Relaxed structures from a DFT study of MoO(HCl)N adsorbed on Mo/N-terminated β-Mo2N(001)

They can include metastable forms and reference structures, such as a clean host or a free molecule. Learned potentials proposed many of the starting structures, and made any amorphous part.

A slab (ClHMo73N37O), relaxed in rev-vdW-DF2 with the first 72 atoms held:
113
Lattice="12.0037 0 0 -3.0009 9.0027 0 0 0 27.5" pbc="T T F"
Mo 1.511 1.5 6
Mo 7.512 1.5 6
Mo -1.49 4.501 6
Mo 4.511 4.501 6
Mo 1.51 7.502 6
Mo 7.512 7.502 6
N 0.01 0 6.094
N 6.012 0 6.094
N 3.011 3.001 6.094
N 9.013 3.001 6.094
N 0.01 6.002 6.094
N 6.012 6.002 6.094
Mo 4.511 1.5 6.189
Mo 10.513 1.5 6.189
Mo 1.511 4.501 6.189
Mo 7.512 4.501 6.189
Mo -1.49 7.502 6.189
Mo 4.511 7.502 6.189
Mo 3.011 0 7.997
Mo 9.013 0 7.997
Mo 0.01 3.001 7.997
Mo 6.012 3.001 7.997
Mo 3.011 6.002 7.997
Mo 9.013 6.002 7.997
N 1.511 1.5 8.091
N 7.512 1.5 8.091
N -1.49 4.501 8.091
N 4.511 4.501 8.091
N 1.51 7.502 8.091
N 7.512 7.502 8.091
Mo 0.01 0 8.185
Mo 6.012 0 8.185
Mo 3.011 3.001 8.185
Mo 9.013 3.001 8.185
Mo 0.01 6.002 8.185
Mo 6.012 6.002 8.185
Mo 4.511 1.5 9.993
Mo 10.513 1.5 9.993
Mo 1.511 4.501 9.993
Mo 7.512 4.501 9.993
Mo -1.49 7.502 9.993
Mo 4.511 7.502 9.993
N 3.011 0 10.088
N 9.013 0 10.088
N 0.01 3.001 10.088
N 6.012 3.001 10.088
N 3.011 6.002 10.088
N 9.013 6.002 10.088
Mo 1.511 1.5 10.182
Mo 7.512 1.5 10.182
Mo -1.49 4.501 10.182
Mo 4.511 4.501 10.182
Mo 1.51 7.502 10.182
Mo 7.512 7.502 10.182
Mo 0.01 0 11.99
Mo 6.012 0 11.99
Mo 3.011 3.001 11.99
Mo 9.013 3.001 11.99
Mo 0.01 6.002 11.99
Mo 6.012 6.002 11.99
N 4.511 1.5 12.084
N 10.513 1.5 12.084
N 1.511 4.501 12.084
N 7.512 4.501 12.084
N -1.49 7.502 12.084
N 4.511 7.502 12.084
Mo 3.011 0 12.178
Mo 9.013 0 12.178
Mo 0.01 3.001 12.178
Mo 6.012 3.001 12.178
Mo 3.011 6.002 12.178
Mo 9.013 6.002 12.178
N 6.008 0.001 14.046
N 3.008 3.004 14.043
N 9.007 3.007 14.031
Mo 1.504 1.499 14.077
Mo 7.501 1.518 14.054
N 0.018 5.991 14.066
N 6.003 6.011 14.064
N -2.986 8.99 14.068
Mo 10.527 1.547 14.245
Mo 4.504 4.503 14.165
Mo 10.508 4.47 14.172
Mo 1.537 7.479 14.164
Mo 4.457 7.458 14.236
Mo 7.549 7.508 14.174
Mo 4.516 1.509 14.252
Mo 1.547 4.532 14.251
Mo 7.522 4.527 14.259
Mo -1.509 7.487 14.268
Mo 3.065 3.042 16.04
Mo 6 2.993 15.959
Mo 3.019 5.994 15.987
Mo 9.023 5.985 16.001
Mo 0.038 8.982 15.954
Mo 2.958 8.971 16.043
Mo 9.007 0.044 16.062
Mo 11.878 0.094 16.13
N 1.648 1.465 16.148
Mo 0.003 2.897 16.064
Mo 9.024 3.032 16.144
Mo -0.001 6.022 16.056
Mo 5.996 6.023 16.054
N 7.435 1.51 16.151
N -1.444 4.503 16.325
N 7.537 7.43 16.316
N 4.527 4.531 16.359
N 1.518 7.459 16.357
N -0.418 1.545 17.627
Mo 9.887 1.223 18.157
O 8.949 2.794 18.16
Cl 6.441 8.122 19.415
H 6.96 8.225 20.641

A slab (ClHMo73N37O), relaxed in rev-vdW-DF2 with the first 72 atoms held:
113
Lattice="12.0037 0 0 -3.0009 9.0027 0 0 0 27.5" pbc="T T F"
Mo 1.511 1.5 6
Mo 7.512 1.5 6
Mo -1.49 4.501 6
Mo 4.511 4.501 6
Mo 1.51 7.502 6
Mo 7.512 7.502 6
N 0.01 0 6.094
N 6.012 0 6.094
N 3.011 3.001 6.094
N 9.013 3.001 6.094
N 0.01 6.002 6.094
N 6.012 6.002 6.094
Mo 4.511 1.5 6.189
Mo 10.513 1.5 6.189
Mo 1.511 4.501 6.189
Mo 7.512 4.501 6.189
Mo -1.49 7.502 6.189
Mo 4.511 7.502 6.189
Mo 3.011 0 7.997
Mo 9.013 0 7.997
Mo 0.01 3.001 7.997
Mo 6.012 3.001 7.997
Mo 3.011 6.002 7.997
Mo 9.013 6.002 7.997
N 1.511 1.5 8.091
N 7.512 1.5 8.091
N -1.49 4.501 8.091
N 4.511 4.501 8.091
N 1.51 7.502 8.091
N 7.512 7.502 8.091
Mo 0.01 0 8.185
Mo 6.012 0 8.185
Mo 3.011 3.001 8.185
Mo 9.013 3.001 8.185
Mo 0.01 6.002 8.185
Mo 6.012 6.002 8.185
Mo 4.511 1.5 9.993
Mo 10.513 1.5 9.993
Mo 1.511 4.501 9.993
Mo 7.512 4.501 9.993
Mo -1.49 7.502 9.993
Mo 4.511 7.502 9.993
N 3.011 0 10.088
N 9.013 0 10.088
N 0.01 3.001 10.088
N 6.012 3.001 10.088
N 3.011 6.002 10.088
N 9.013 6.002 10.088
Mo 1.511 1.5 10.182
Mo 7.512 1.5 10.182
Mo -1.49 4.501 10.182
Mo 4.511 4.501 10.182
Mo 1.51 7.502 10.182
Mo 7.512 7.502 10.182
Mo 0.01 0 11.99
Mo 6.012 0 11.99
Mo 3.011 3.001 11.99
Mo 9.013 3.001 11.99
Mo 0.01 6.002 11.99
Mo 6.012 6.002 11.99
N 4.511 1.5 12.084
N 10.513 1.5 12.084
N 1.511 4.501 12.084
N 7.512 4.501 12.084
N -1.49 7.502 12.084
N 4.511 7.502 12.084
Mo 3.011 0 12.178
Mo 9.013 0 12.178
Mo 0.01 3.001 12.178
Mo 6.012 3.001 12.178
Mo 3.011 6.002 12.178
Mo 9.013 6.002 12.178
N 0.013 0.002 14.046
N 3.006 3.011 14.024
N 9.008 3.002 14.048
Mo 1.524 1.518 14.115
Mo 7.496 1.503 14.089
N -0.004 6.013 14.058
N 6.017 5.993 14.063
N 3.012 8.99 14.057
Mo 4.499 1.511 14.249
Mo 10.513 1.504 14.247
Mo -1.499 4.508 14.163
Mo 4.508 4.469 14.161
Mo 7.545 4.528 14.25
Mo -1.53 7.479 14.25
Mo 1.54 7.523 14.171
Mo 7.531 7.483 14.158
Mo 1.518 4.535 14.257
Mo 4.489 7.483 14.268
Mo 11.947 0.003 16.038
Mo -0.011 3.006 15.967
Mo 9.083 3.049 16.044
Mo 0.022 6.004 16.042
Mo 2.988 5.983 16.005
Mo 9.002 5.987 15.978
Mo 6.036 8.969 15.956
Mo 5.963 0.116 16.138
N 7.677 1.491 16.149
Mo 5.976 2.864 16.113
Mo 3.07 2.99 16.143
Mo 6.007 6.022 16.054
Mo -0.035 8.993 16.063
N 1.417 1.531 16.211
N 4.531 4.55 16.311
N 1.54 7.487 16.307
N -1.466 4.552 16.363
N 7.528 7.471 16.356
N 5.721 1.526 17.717
O 2.945 0.123 18.083
Mo 3.963 1.649 18.126
Cl 3.433 3.557 19.619
H 3.905 3.362 20.858

A slab (ClHMo73N37O), relaxed in rev-vdW-DF2 with the first 72 atoms held:
113
Lattice="12.0037 0 0 -3.0009 9.0027 0 0 0 27.5" pbc="T T F"
Mo 1.511 1.5 6
Mo 7.512 1.5 6
Mo -1.49 4.501 6
Mo 4.511 4.501 6
Mo 1.51 7.502 6
Mo 7.512 7.502 6
N 0.01 0 6.094
N 6.012 0 6.094
N 3.011 3.001 6.094
N 9.013 3.001 6.094
N 0.01 6.002 6.094
N 6.012 6.002 6.094
Mo 4.511 1.5 6.189
Mo 10.513 1.5 6.189
Mo 1.511 4.501 6.189
Mo 7.512 4.501 6.189
Mo -1.49 7.502 6.189
Mo 4.511 7.502 6.189
Mo 3.011 0 7.997
Mo 9.013 0 7.997
Mo 0.01 3.001 7.997
Mo 6.012 3.001 7.997
Mo 3.011 6.002 7.997
Mo 9.013 6.002 7.997
N 1.511 1.5 8.091
N 7.512 1.5 8.091
N -1.49 4.501 8.091
N 4.511 4.501 8.091
N 1.51 7.502 8.091
N 7.512 7.502 8.091
Mo 0.01 0 8.185
Mo 6.012 0 8.185
Mo 3.011 3.001 8.185
Mo 9.013 3.001 8.185
Mo 0.01 6.002 8.185
Mo 6.012 6.002 8.185
Mo 4.511 1.5 9.993
Mo 10.513 1.5 9.993
Mo 1.511 4.501 9.993
Mo 7.512 4.501 9.993
Mo -1.49 7.502 9.993
Mo 4.511 7.502 9.993
N 3.011 0 10.088
N 9.013 0 10.088
N 0.01 3.001 10.088
N 6.012 3.001 10.088
N 3.011 6.002 10.088
N 9.013 6.002 10.088
Mo 1.511 1.5 10.182
Mo 7.512 1.5 10.182
Mo -1.49 4.501 10.182
Mo 4.511 4.501 10.182
Mo 1.51 7.502 10.182
Mo 7.512 7.502 10.182
Mo 0.01 0 11.99
Mo 6.012 0 11.99
Mo 3.011 3.001 11.99
Mo 9.013 3.001 11.99
Mo 0.01 6.002 11.99
Mo 6.012 6.002 11.99
N 4.511 1.5 12.084
N 10.513 1.5 12.084
N 1.511 4.501 12.084
N 7.512 4.501 12.084
N -1.49 7.502 12.084
N 4.511 7.502 12.084
Mo 3.011 0 12.178
Mo 9.013 0 12.178
Mo 0.01 3.001 12.178
Mo 6.012 3.001 12.178
Mo 3.011 6.002 12.178
Mo 9.013 6.002 12.178
N 0.031 0.003 14.05
N 3.009 3.002 14.044
N 9.022 2.996 14.032
Mo 4.505 4.519 14.042
N 6.011 6.01 14.05
N 6.005 0.011 14.053
Mo 7.541 1.496 14.111
N 0.012 6.004 14.062
Mo 7.518 7.482 14.126
Mo 4.446 1.437 14.23
Mo 1.525 1.497 14.17
Mo 7.538 4.529 14.249
Mo 10.489 4.491 14.151
Mo 1.506 7.514 14.167
Mo 10.503 1.477 14.266
Mo 1.516 4.507 14.26
Mo -1.472 7.508 14.26
Mo 4.53 7.502 14.26
Mo 0.003 0.014 16.041
Mo 9.017 -0.001 15.963
Mo 0.023 3.009 15.965
Mo 2.973 2.971 16.043
Mo 3.017 5.99 15.955
Mo 9.001 5.977 16.007
Mo 0.012 8.999 15.98
Mo 2.987 8.969 16.045
Mo 6.044 3.051 16.057
Mo 8.976 3.07 16.137
Mo 0.044 6.005 16.054
N 7.519 1.425 16.238
N 4.447 4.498 16.151
Mo 6.081 5.976 16.233
N -1.451 4.511 16.272
N 7.539 7.528 16.256
N 1.5 1.48 16.351
N 1.5 7.503 16.356
Mo 7.123 3.99 18.061
N 6.403 5.639 18.102
O 9.01 3.096 18.239
H 8.983 2.272 18.764
Cl 6.468 2.635 19.838

A slab (ClHMo73N37O), relaxed in rev-vdW-DF2 with the first 72 atoms held:
113
Lattice="12.0037 0 0 -3.0009 9.0027 0 0 0 27.5" pbc="T T F"
Mo 1.511 1.5 6
Mo 7.512 1.5 6
Mo -1.49 4.501 6
Mo 4.511 4.501 6
Mo 1.51 7.502 6
Mo 7.512 7.502 6
N 0.01 0 6.094
N 6.012 0 6.094
N 3.011 3.001 6.094
N 9.013 3.001 6.094
N 0.01 6.002 6.094
N 6.012 6.002 6.094
Mo 4.511 1.5 6.189
Mo 10.513 1.5 6.189
Mo 1.511 4.501 6.189
Mo 7.512 4.501 6.189
Mo -1.49 7.502 6.189
Mo 4.511 7.502 6.189
Mo 3.011 0 7.997
Mo 9.013 0 7.997
Mo 0.01 3.001 7.997
Mo 6.012 3.001 7.997
Mo 3.011 6.002 7.997
Mo 9.013 6.002 7.997
N 1.511 1.5 8.091
N 7.512 1.5 8.091
N -1.49 4.501 8.091
N 4.511 4.501 8.091
N 1.51 7.502 8.091
N 7.512 7.502 8.091
Mo 0.01 0 8.185
Mo 6.012 0 8.185
Mo 3.011 3.001 8.185
Mo 9.013 3.001 8.185
Mo 0.01 6.002 8.185
Mo 6.012 6.002 8.185
Mo 4.511 1.5 9.993
Mo 10.513 1.5 9.993
Mo 1.511 4.501 9.993
Mo 7.512 4.501 9.993
Mo -1.49 7.502 9.993
Mo 4.511 7.502 9.993
N 3.011 0 10.088
N 9.013 0 10.088
N 0.01 3.001 10.088
N 6.012 3.001 10.088
N 3.011 6.002 10.088
N 9.013 6.002 10.088
Mo 1.511 1.5 10.182
Mo 7.512 1.5 10.182
Mo -1.49 4.501 10.182
Mo 4.511 4.501 10.182
Mo 1.51 7.502 10.182
Mo 7.512 7.502 10.182
Mo 0.01 0 11.99
Mo 6.012 0 11.99
Mo 3.011 3.001 11.99
Mo 9.013 3.001 11.99
Mo 0.01 6.002 11.99
Mo 6.012 6.002 11.99
N 4.511 1.5 12.084
N 10.513 1.5 12.084
N 1.511 4.501 12.084
N 7.512 4.501 12.084
N -1.49 7.502 12.084
N 4.511 7.502 12.084
Mo 3.011 0 12.178
Mo 9.013 0 12.178
Mo 0.01 3.001 12.178
Mo 6.012 3.001 12.178
Mo 3.011 6.002 12.178
Mo 9.013 6.002 12.178
N 6.008 0.001 14.046
N 9.005 3.005 14.039
N -2.983 8.992 14.049
Mo 7.525 1.501 14.098
N 3.012 3.001 14.061
Mo -1.487 4.473 14.138
N 0.023 5.994 14.055
N 6.002 6.015 14.053
Mo 7.538 7.501 14.135
Mo 1.496 1.487 14.15
Mo 10.512 1.539 14.238
Mo 4.508 4.508 14.166
Mo 1.523 7.496 14.159
Mo 4.47 7.476 14.25
Mo 4.505 1.506 14.262
Mo 1.536 4.523 14.256
Mo 7.522 4.516 14.266
Mo -1.502 7.492 14.257
Mo -0.011 2.958 16.03
Mo 5.997 2.994 15.963
Mo 0.014 6.042 16.048
Mo 3.004 5.995 15.978
Mo 5.997 5.989 16.041
Mo 9.017 5.989 15.975
Mo -0.003 8.996 15.98
Mo 2.958 8.993 16.043
Mo 11.928 0.125 16.091
Mo 3.029 3.017 16.058
Mo 6.033 9.001 16.105
N 7.446 1.525 16.197
Mo 9.11 2.996 16.187
N 1.556 1.501 16.289
N -1.438 4.537 16.27
N 7.557 7.435 16.251
N 1.51 7.498 16.348
N 4.5 4.52 16.354
N 9.118 0.059 18.12
O 9.192 2.893 18.136
Mo 10.282 1.362 18.165
Cl 0.318 0.493 19.347
H 0.03 0.534 20.655

A slab (ClHMo73N37O), relaxed in rev-vdW-DF2 with the first 72 atoms held:
113
Lattice="12.0037 0 0 -3.0009 9.0027 0 0 0 27.5" pbc="T T F"
Mo 1.511 1.5 6
Mo 7.512 1.5 6
Mo -1.49 4.501 6
Mo 4.511 4.501 6
Mo 1.51 7.502 6
Mo 7.512 7.502 6
N 0.01 0 6.094
N 6.012 0 6.094
N 3.011 3.001 6.094
N 9.013 3.001 6.094
N 0.01 6.002 6.094
N 6.012 6.002 6.094
Mo 4.511 1.5 6.189
Mo 10.513 1.5 6.189
Mo 1.511 4.501 6.189
Mo 7.512 4.501 6.189
Mo -1.49 7.502 6.189
Mo 4.511 7.502 6.189
Mo 3.011 0 7.997
Mo 9.013 0 7.997
Mo 0.01 3.001 7.997
Mo 6.012 3.001 7.997
Mo 3.011 6.002 7.997
Mo 9.013 6.002 7.997
N 1.511 1.5 8.091
N 7.512 1.5 8.091
N -1.49 4.501 8.091
N 4.511 4.501 8.091
N 1.51 7.502 8.091
N 7.512 7.502 8.091
Mo 0.01 0 8.185
Mo 6.012 0 8.185
Mo 3.011 3.001 8.185
Mo 9.013 3.001 8.185
Mo 0.01 6.002 8.185
Mo 6.012 6.002 8.185
Mo 4.511 1.5 9.993
Mo 10.513 1.5 9.993
Mo 1.511 4.501 9.993
Mo 7.512 4.501 9.993
Mo -1.49 7.502 9.993
Mo 4.511 7.502 9.993
N 3.011 0 10.088
N 9.013 0 10.088
N 0.01 3.001 10.088
N 6.012 3.001 10.088
N 3.011 6.002 10.088
N 9.013 6.002 10.088
Mo 1.511 1.5 10.182
Mo 7.512 1.5 10.182
Mo -1.49 4.501 10.182
Mo 4.511 4.501 10.182
Mo 1.51 7.502 10.182
Mo 7.512 7.502 10.182
Mo 0.01 0 11.99
Mo 6.012 0 11.99
Mo 3.011 3.001 11.99
Mo 9.013 3.001 11.99
Mo 0.01 6.002 11.99
Mo 6.012 6.002 11.99
N 4.511 1.5 12.084
N 10.513 1.5 12.084
N 1.511 4.501 12.084
N 7.512 4.501 12.084
N -1.49 7.502 12.084
N 4.511 7.502 12.084
Mo 3.011 0 12.178
Mo 9.013 0 12.178
Mo 0.01 3.001 12.178
Mo 6.012 3.001 12.178
Mo 3.011 6.002 12.178
Mo 9.013 6.002 12.178
N 0.012 0.001 14.044
N 0.009 5.994 14.044
N 6.017 5.996 14.044
Mo 7.525 7.486 14.023
N 6.003 0.011 14.061
N 3.003 3.008 14.07
N 9.015 2.99 14.068
Mo 1.515 7.497 14.067
Mo 1.485 1.517 14.17
Mo 7.473 1.494 14.188
Mo 10.569 1.552 14.233
Mo -1.484 4.495 14.167
Mo 4.514 4.531 14.182
Mo -1.498 7.495 14.25
Mo 4.493 7.451 14.243
Mo 4.535 1.517 14.271
Mo 1.489 4.488 14.26
Mo 7.496 4.479 14.262
Mo 0.066 0.04 16.041
Mo 2.983 0.02 15.951
Mo 0.006 3.01 15.985
Mo 6.007 3.01 16.008
Mo -0.06 5.974 16.041
Mo 9.019 6.015 15.951
Mo 3.01 6.105 16.033
Mo 3.025 2.989 16.059
Mo 9.032 2.98 16.057
N 1.391 7.527 16.137
N 7.583 7.499 16.105
Mo 3.104 8.905 16.115
Mo 6.034 8.954 16.057
Mo 5.974 5.967 16.174
N 7.491 1.57 16.334
N 4.459 4.492 16.343
N 1.512 1.545 16.361
N 10.496 4.474 16.359
O 3.357 7.54 17.722
N 6.035 6.34 18.173
Mo 5.16 7.849 18.185
Cl 9.305 0.648 19.457
H 9.093 0.438 20.76
